Relaxed structures: P6/mmm YCu5(0001) on Fd-3m LuRh2(111)

1 cell of YCu5(0001) on 1 of LuRh2(111), with [2-1-10] along [10-1]; the film is strained by +4.6% and +4.6% in the plane and −3.4% along its normal. The learned potential PET-MAD placed the film on the substrate, for up to three pairs of terminations. DFT then relaxed up to 6 Å on each side of the interface, with the rest of the substrate held and the rest of the film rigid, and the same atoms of each slab alone.

The interface (15 Cu, 6 Lu, 12 Rh and 3 Y atoms), relaxed in r2SCAN+rVV10:
36
Lattice="5.2251 0 0 -2.6126 4.5251 0 0 0 35.84" pbc="T T F"
Lu 2.609 1.504 6.623
Rh 2.607 4.519 6.92
Lu 0.001 3.01 7.723
Rh 1.293 0.747 9.108
Rh 3.931 0.742 9.113
Rh 2.618 3.03 9.109
Lu 0 3.016 10.816
Rh 2.613 1.51 11.233
Lu 0 0 11.794
Rh 2.604 0.015 13.394
Rh 1.307 2.264 13.386
Rh 3.904 2.261 13.392
Lu 5.213 0.006 14.976
Rh -0.009 3.022 15.502
Lu 2.607 1.511 16.106
Rh -0.006 1.499 17.604
Rh -1.316 3.776 17.621
Rh 1.311 3.781 17.604
Y 2.607 1.512 19.446
Cu 5.213 0.007 19.688
Cu 0.005 3.013 19.676
Cu -0.012 1.514 21.599
Cu -1.312 3.772 21.601
Cu 1.295 3.775 21.598
Y 2.603 1.512 23.407
Cu 5.209 0.007 23.535
Cu -0.002 3.016 23.539
Cu -0.008 1.509 25.46
Cu -1.314 3.775 25.46
Cu 1.298 3.774 25.46
Cu 5.218 0.003 27.379
Cu -0.008 3.021 27.378
Y 2.604 1.511 27.453
Cu -0.011 1.512 29.241
Cu -1.317 3.773 29.242
Cu 1.297 3.772 29.242

The strained slab of P6/mmm YCu5(0001) alone (15 Cu and 3 Y atoms), relaxed in r2SCAN+rVV10:
18
Lattice="5.2251 0 0 -2.6126 4.5251 0 0 0 23.04" pbc="T T F"
Cu 5.198 0.01 6.707
Cu 0.008 3.007 6.707
Y 2.603 1.509 6.911
Cu -0.01 1.509 8.642
Cu -1.316 3.771 8.632
Cu 1.297 3.771 8.642
Cu 5.213 0.002 10.59
Y 2.603 1.509 10.591
Cu -0.006 3.015 10.591
Cu -0.009 1.507 12.53
Cu -1.315 3.772 12.53
Cu 1.297 3.772 12.53
Cu 5.216 0.001 14.449
Cu -0.009 3.019 14.448
Y 2.602 1.509 14.523
Cu -0.012 1.51 16.311
Cu -1.318 3.771 16.312
Cu 1.296 3.77 16.312

The interface (15 Cu, 6 Lu, 12 Rh and 3 Y atoms), relaxed in r2SCAN+rVV10:
36
Lattice="5.2251 0 0 -2.6126 4.5251 0 0 0 35.84" pbc="T T F"
Rh 1.294 0.748 6.798
Rh 3.933 0.746 6.797
Rh 2.613 3.035 6.8
Lu -0.001 3.014 7.986
Rh 2.613 1.508 8.849
Lu 2.612 4.523 9.273
Rh -1.293 2.27 10.93
Rh 1.299 2.268 10.936
Rh 0.001 4.514 10.932
Lu 0 0 12.532
Rh -0.003 3.018 13.086
Lu 2.619 1.506 13.516
Rh 0.008 1.502 15.205
Rh -1.299 3.775 15.209
Rh 1.323 3.774 15.197
Lu 2.622 1.508 16.674
Rh -2.601 4.518 17.38
Lu 0.012 3.014 17.731
Cu 1.341 0.769 19.374
Cu 3.893 0.771 19.375
Cu 2.619 2.981 19.375
Cu 2.605 1.513 21.341
Y 0.001 3.018 21.283
Cu -2.604 4.522 21.314
Cu 1.298 0.758 23.265
Cu 3.921 0.754 23.258
Cu 2.605 3.024 23.265
Y 0.001 3.018 25.125
Cu 0 0 25.21
Cu 2.612 1.51 25.21
Cu 1.307 0.753 27.145
Cu 3.92 0.754 27.144
Cu 2.611 3.016 27.146
Y -0.003 3.017 28.795
Cu 5.222 0.003 29.086
Cu 2.611 1.508 29.085

The strained slab of P6/mmm YCu5(0001) alone (15 Cu and 3 Y atoms), relaxed in r2SCAN+rVV10:
18
Lattice="5.2251 0 0 -2.6126 4.5251 0 0 0 23.04" pbc="T T F"
Cu 1.305 0.752 6.69
Cu 3.917 0.752 6.693
Cu 2.61 3.015 6.691
Y -0.002 3.016 8.41
Cu 2.608 1.508 8.564
Cu 2.613 4.522 8.563
Cu 1.305 0.753 10.493
Cu 3.917 0.753 10.485
Cu 2.611 3.015 10.493
Cu 2.611 1.508 12.435
Y 0 3.015 12.35
Cu 2.612 4.523 12.435
Cu 1.306 0.751 14.37
Cu 3.919 0.752 14.369
Cu 2.61 3.014 14.371
Y -0.004 3.014 16.02
Cu 5.221 0.001 16.311
Cu 2.61 1.505 16.31

The interface (15 Cu, 6 Lu, 12 Rh and 3 Y atoms), relaxed in r2SCAN+rVV10:
36
Lattice="5.2251 0 0 -2.6126 4.5251 0 0 0 35.84" pbc="T T F"
Lu 2.609 1.504 6.659
Rh 2.607 4.519 6.955
Lu 0.001 3.01 7.758
Rh 1.293 0.747 9.143
Rh 3.931 0.742 9.148
Rh 2.618 3.03 9.145
Lu 0 3.016 10.852
Rh 2.613 1.51 11.268
Lu 0 0 11.829
Rh 2.608 0.002 13.405
Rh 1.317 2.243 13.419
Rh 3.904 2.236 13.433
Lu 2.608 4.477 15.019
Rh 0.001 3.012 15.505
Lu 2.606 1.427 16.384
Rh -0.017 1.458 17.503
Rh -1.345 3.717 17.594
Rh 1.358 3.694 17.62
Cu 1.346 0.932 19.535
Cu 3.858 0.927 19.535
Cu -0.011 3.123 19.642
Y 2.597 3.222 21.117
Cu 2.61 0.208 21.49
Cu -0.023 1.643 21.498
Cu 1.292 0.914 23.404
Cu 3.916 0.909 23.416
Cu -0.005 3.189 23.391
Y 2.602 3.189 25.249
Cu 2.602 0.171 25.334
Cu -0.012 1.681 25.334
Cu 1.296 0.925 27.268
Cu 3.908 0.925 27.269
Cu -0.013 3.187 27.27
Y 2.598 3.188 28.918
Cu 2.598 0.174 29.21
Cu -0.013 1.679 29.209
